Relaxed structures from a DFT study of cyclo[C(CHCH)CHCHCHCHCH] adsorbed on Mo(110)

They can include metastable forms and reference structures, such as a clean host or a free molecule. Learned potentials proposed many of the starting structures, and made any amorphous part.

A slab (C8H7Mo64), relaxed in rev-vdW-DF2 with the first 32 atoms held:
79
Lattice="10.9074 0 0 -3.6358 10.2836 0 0 0 22.5" pbc="T T F"
Mo 0 0 6
Mo 2.727 0 6
Mo 5.454 0 6
Mo 8.181 0 6
Mo -0.909 2.571 6
Mo 1.818 2.571 6
Mo 4.545 2.571 6
Mo 7.272 2.571 6
Mo -1.818 5.142 6
Mo 0.909 5.142 6
Mo 3.636 5.142 6
Mo 6.363 5.142 6
Mo -2.727 7.713 6
Mo 0 7.713 6
Mo 2.727 7.713 6
Mo 5.454 7.713 6
Mo 0.909 1.285 8.226
Mo 3.636 1.285 8.226
Mo 6.363 1.285 8.226
Mo 9.089 1.285 8.226
Mo 0 3.856 8.226
Mo 2.727 3.856 8.226
Mo 5.454 3.856 8.226
Mo 8.181 3.856 8.226
Mo -0.909 6.427 8.226
Mo 1.818 6.427 8.226
Mo 4.545 6.427 8.226
Mo 7.272 6.427 8.226
Mo -1.818 8.998 8.226
Mo 0.909 8.998 8.226
Mo 3.636 8.998 8.226
Mo 6.363 8.998 8.226
Mo 1.852 2.573 10.445
Mo 0.911 5.146 10.447
Mo 5.442 7.684 10.427
Mo 8.16 7.695 10.443
Mo 5.444 0.02 10.466
Mo -0.898 2.56 10.473
Mo 4.559 2.581 10.453
Mo 7.283 2.562 10.465
Mo -1.81 5.136 10.461
Mo 3.639 5.149 10.459
Mo 6.367 5.129 10.47
Mo -0.015 7.72 10.457
Mo 2.708 7.731 10.471
Mo -3.627 10.269 10.484
Mo -0.914 10.28 10.488
Mo 4.556 10.273 10.467
Mo 6.415 1.27 12.597
Mo 8.201 3.848 12.615
Mo 0.007 3.863 12.609
Mo 2.74 3.908 12.571
Mo 5.459 3.854 12.584
Mo -0.888 6.403 12.599
Mo 1.823 6.41 12.601
Mo 7.272 6.389 12.575
Mo 4.574 6.45 12.589
Mo 3.66 8.984 12.587
Mo 6.379 9.015 12.641
Mo 3.647 1.294 12.711
Mo 9.083 1.296 12.653
Mo 0.918 1.425 12.695
Mo -1.799 8.925 12.67
Mo 0.947 8.98 12.754
C 10.438 0.322 14.123
C -3.228 9.491 14.569
C 2.264 0.888 14.654
C -1.794 9.773 14.753
C 4.619 0.208 14.897
H 9.747 0.741 14.894
C 3.635 1.247 14.928
C -0.799 8.745 14.882
H 1.507 1.635 14.965
C 0.618 9.096 14.963
H 5.642 0.473 15.186
H 7.273 8.719 15.245
H 3.884 2.222 15.348
H -1.099 7.762 15.259
H 1.303 8.407 15.462

A slab (C8H7Mo64), relaxed in rev-vdW-DF2 with the first 32 atoms held:
79
Lattice="10.9074 0 0 -3.6358 10.2836 0 0 0 22.5" pbc="T T F"
Mo 0 0 6
Mo 2.727 0 6
Mo 5.454 0 6
Mo 8.181 0 6
Mo -0.909 2.571 6
Mo 1.818 2.571 6
Mo 4.545 2.571 6
Mo 7.272 2.571 6
Mo -1.818 5.142 6
Mo 0.909 5.142 6
Mo 3.636 5.142 6
Mo 6.363 5.142 6
Mo -2.727 7.713 6
Mo 0 7.713 6
Mo 2.727 7.713 6
Mo 5.454 7.713 6
Mo 0.909 1.285 8.226
Mo 3.636 1.285 8.226
Mo 6.363 1.285 8.226
Mo 9.089 1.285 8.226
Mo 0 3.856 8.226
Mo 2.727 3.856 8.226
Mo 5.454 3.856 8.226
Mo 8.181 3.856 8.226
Mo -0.909 6.427 8.226
Mo 1.818 6.427 8.226
Mo 4.545 6.427 8.226
Mo 7.272 6.427 8.226
Mo -1.818 8.998 8.226
Mo 0.909 8.998 8.226
Mo 3.636 8.998 8.226
Mo 6.363 8.998 8.226
Mo 5.455 0.017 10.448
Mo 3.661 5.161 10.429
Mo 8.175 7.7 10.448
Mo -3.624 10.252 10.448
Mo 8.187 -0.001 10.457
Mo -0.892 2.564 10.47
Mo 1.841 2.576 10.466
Mo 4.543 2.593 10.463
Mo 7.277 2.569 10.465
Mo -1.819 5.146 10.46
Mo 0.933 5.137 10.474
Mo 6.363 5.14 10.469
Mo -0.019 7.71 10.452
Mo 2.711 7.719 10.477
Mo 5.457 7.718 10.462
Mo -0.922 10.274 10.464
Mo 3.717 1.261 12.643
Mo 6.411 1.265 12.603
Mo 9.092 1.277 12.598
Mo -0.097 3.916 12.626
Mo 5.426 3.875 12.596
Mo 8.18 3.853 12.618
Mo -0.904 6.428 12.607
Mo 1.827 6.397 12.585
Mo 4.541 6.394 12.609
Mo 7.266 6.431 12.591
Mo 3.674 8.975 12.589
Mo 6.362 8.999 12.592
Mo 0.903 1.334 12.662
Mo 2.692 3.822 12.722
Mo -1.798 9.011 12.688
Mo 0.935 8.982 12.736
C 1.297 3.021 14.183
H 0.468 3.709 14.586
C 4.665 0.304 14.774
C 2.214 0.754 14.774
C 3.577 1.241 14.844
C 1.143 1.731 14.83
C -0.574 8.697 14.931
C 0.799 9.161 14.925
C -1.679 9.604 14.915
H 5.661 0.675 15.062
H 3.751 2.239 15.25
H -0.75 7.675 15.279
H -2.633 9.287 15.345
H 1.57 8.545 15.391
H 0.272 1.524 15.463

A slab (C8H7Mo64), relaxed in rev-vdW-DF2 with the first 32 atoms held:
79
Lattice="10.9074 0 0 -3.6358 10.2836 0 0 0 22.5" pbc="T T F"
Mo 0 0 6
Mo 2.727 0 6
Mo 5.454 0 6
Mo 8.181 0 6
Mo -0.909 2.571 6
Mo 1.818 2.571 6
Mo 4.545 2.571 6
Mo 7.272 2.571 6
Mo -1.818 5.142 6
Mo 0.909 5.142 6
Mo 3.636 5.142 6
Mo 6.363 5.142 6
Mo -2.727 7.713 6
Mo 0 7.713 6
Mo 2.727 7.713 6
Mo 5.454 7.713 6
Mo 0.909 1.285 8.226
Mo 3.636 1.285 8.226
Mo 6.363 1.285 8.226
Mo 9.089 1.285 8.226
Mo 0 3.856 8.226
Mo 2.727 3.856 8.226
Mo 5.454 3.856 8.226
Mo 8.181 3.856 8.226
Mo -0.909 6.427 8.226
Mo 1.818 6.427 8.226
Mo 4.545 6.427 8.226
Mo 7.272 6.427 8.226
Mo -1.818 8.998 8.226
Mo 0.909 8.998 8.226
Mo 3.636 8.998 8.226
Mo 6.363 8.998 8.226
Mo 4.555 2.596 10.443
Mo 3.659 5.162 10.427
Mo 4.542 10.281 10.447
Mo 7.281 10.251 10.445
Mo 2.729 0.006 10.488
Mo 5.442 0.012 10.457
Mo -0.895 2.564 10.473
Mo 1.834 2.568 10.484
Mo 7.28 2.565 10.461
Mo -1.806 5.134 10.465
Mo 0.923 5.135 10.467
Mo 6.376 5.142 10.47
Mo -0.022 7.715 10.466
Mo 2.704 7.724 10.471
Mo 5.448 7.707 10.459
Mo 8.176 7.696 10.453
Mo 6.394 1.274 12.598
Mo 9.084 1.276 12.609
Mo 2.717 3.835 12.642
Mo 8.195 3.839 12.615
Mo 5.489 3.869 12.575
Mo -0.877 6.383 12.596
Mo 1.839 6.408 12.587
Mo 4.532 6.392 12.59
Mo 7.276 6.423 12.584
Mo 3.654 8.999 12.601
Mo 6.318 8.968 12.571
Mo 0.781 1.23 12.694
Mo 3.711 1.292 12.669
Mo -0.012 3.858 12.653
Mo -1.823 8.985 12.711
Mo 0.939 8.97 12.753
C 1.357 2.905 14.124
C 2.702 2.451 14.569
C 1.736 0.14 14.658
C 2.913 1.004 14.753
C 4.216 0.411 14.88
H 0.732 3.416 14.896
C -0.47 8.432 14.901
C -1.778 9.01 14.93
H 0.779 0.603 14.969
C 0.723 9.241 14.963
H 3.293 3.091 15.245
H -0.378 7.378 15.188
H 5.042 1.021 15.257
H -2.614 8.448 15.348
H 1.601 8.826 15.462

A slab (C8H7Mo64), relaxed in rev-vdW-DF2 with the first 32 atoms held:
79
Lattice="10.9074 0 0 -3.6358 10.2836 0 0 0 22.5" pbc="T T F"
Mo 0 0 6
Mo 2.727 0 6
Mo 5.454 0 6
Mo 8.181 0 6
Mo -0.909 2.571 6
Mo 1.818 2.571 6
Mo 4.545 2.571 6
Mo 7.272 2.571 6
Mo -1.818 5.142 6
Mo 0.909 5.142 6
Mo 3.636 5.142 6
Mo 6.363 5.142 6
Mo -2.727 7.713 6
Mo 0 7.713 6
Mo 2.727 7.713 6
Mo 5.454 7.713 6
Mo 0.909 1.285 8.226
Mo 3.636 1.285 8.226
Mo 6.363 1.285 8.226
Mo 9.089 1.285 8.226
Mo 0 3.856 8.226
Mo 2.727 3.856 8.226
Mo 5.454 3.856 8.226
Mo 8.181 3.856 8.226
Mo -0.909 6.427 8.226
Mo 1.818 6.427 8.226
Mo 4.545 6.427 8.226
Mo 7.272 6.427 8.226
Mo -1.818 8.998 8.226
Mo 0.909 8.998 8.226
Mo 3.636 8.998 8.226
Mo 6.363 8.998 8.226
Mo 0.005 0.016 10.436
Mo -0.894 2.584 10.445
Mo 2.727 7.678 10.444
Mo 1.809 10.27 10.445
Mo 8.171 0.003 10.463
Mo 1.826 2.574 10.465
Mo 4.564 2.56 10.483
Mo 7.285 2.562 10.474
Mo 0.903 5.147 10.473
Mo 3.636 5.132 10.452
Mo 9.07 5.146 10.479
Mo 6.349 5.157 10.476
Mo -0.011 7.71 10.45
Mo 5.447 7.714 10.453
Mo 8.171 7.718 10.463
Mo -0.912 10.282 10.457
Mo 0.926 1.317 12.595
Mo 3.634 1.28 12.608
Mo 9.15 1.313 12.646
Mo 5.439 3.834 12.59
Mo 0.016 3.857 12.597
Mo 2.724 3.866 12.607
Mo 8.143 3.871 12.605
Mo -0.923 6.43 12.611
Mo 1.786 6.412 12.565
Mo -1.792 9.006 12.585
Mo 0.854 9.007 12.578
Mo 3.586 9.005 12.626
Mo 6.396 9.069 12.639
Mo 6.366 1.248 12.725
Mo 4.541 6.431 12.738
Mo 7.28 6.418 12.664
C 7.861 1.405 14.354
C 7.311 0.091 14.682
C 4.519 9.151 14.7
C 6.077 6.72 14.778
C 3.872 7.846 14.801
C 6.737 8.019 14.832
C 5.964 9.223 14.855
C 4.645 6.644 14.96
H 7.677 2.215 15.077
H 6.651 5.851 15.124
H 2.829 7.819 15.13
H 7.756 8.057 15.222
H 6.392 10.129 15.287
H 6.458 0.03 15.378
H 4.204 5.781 15.46
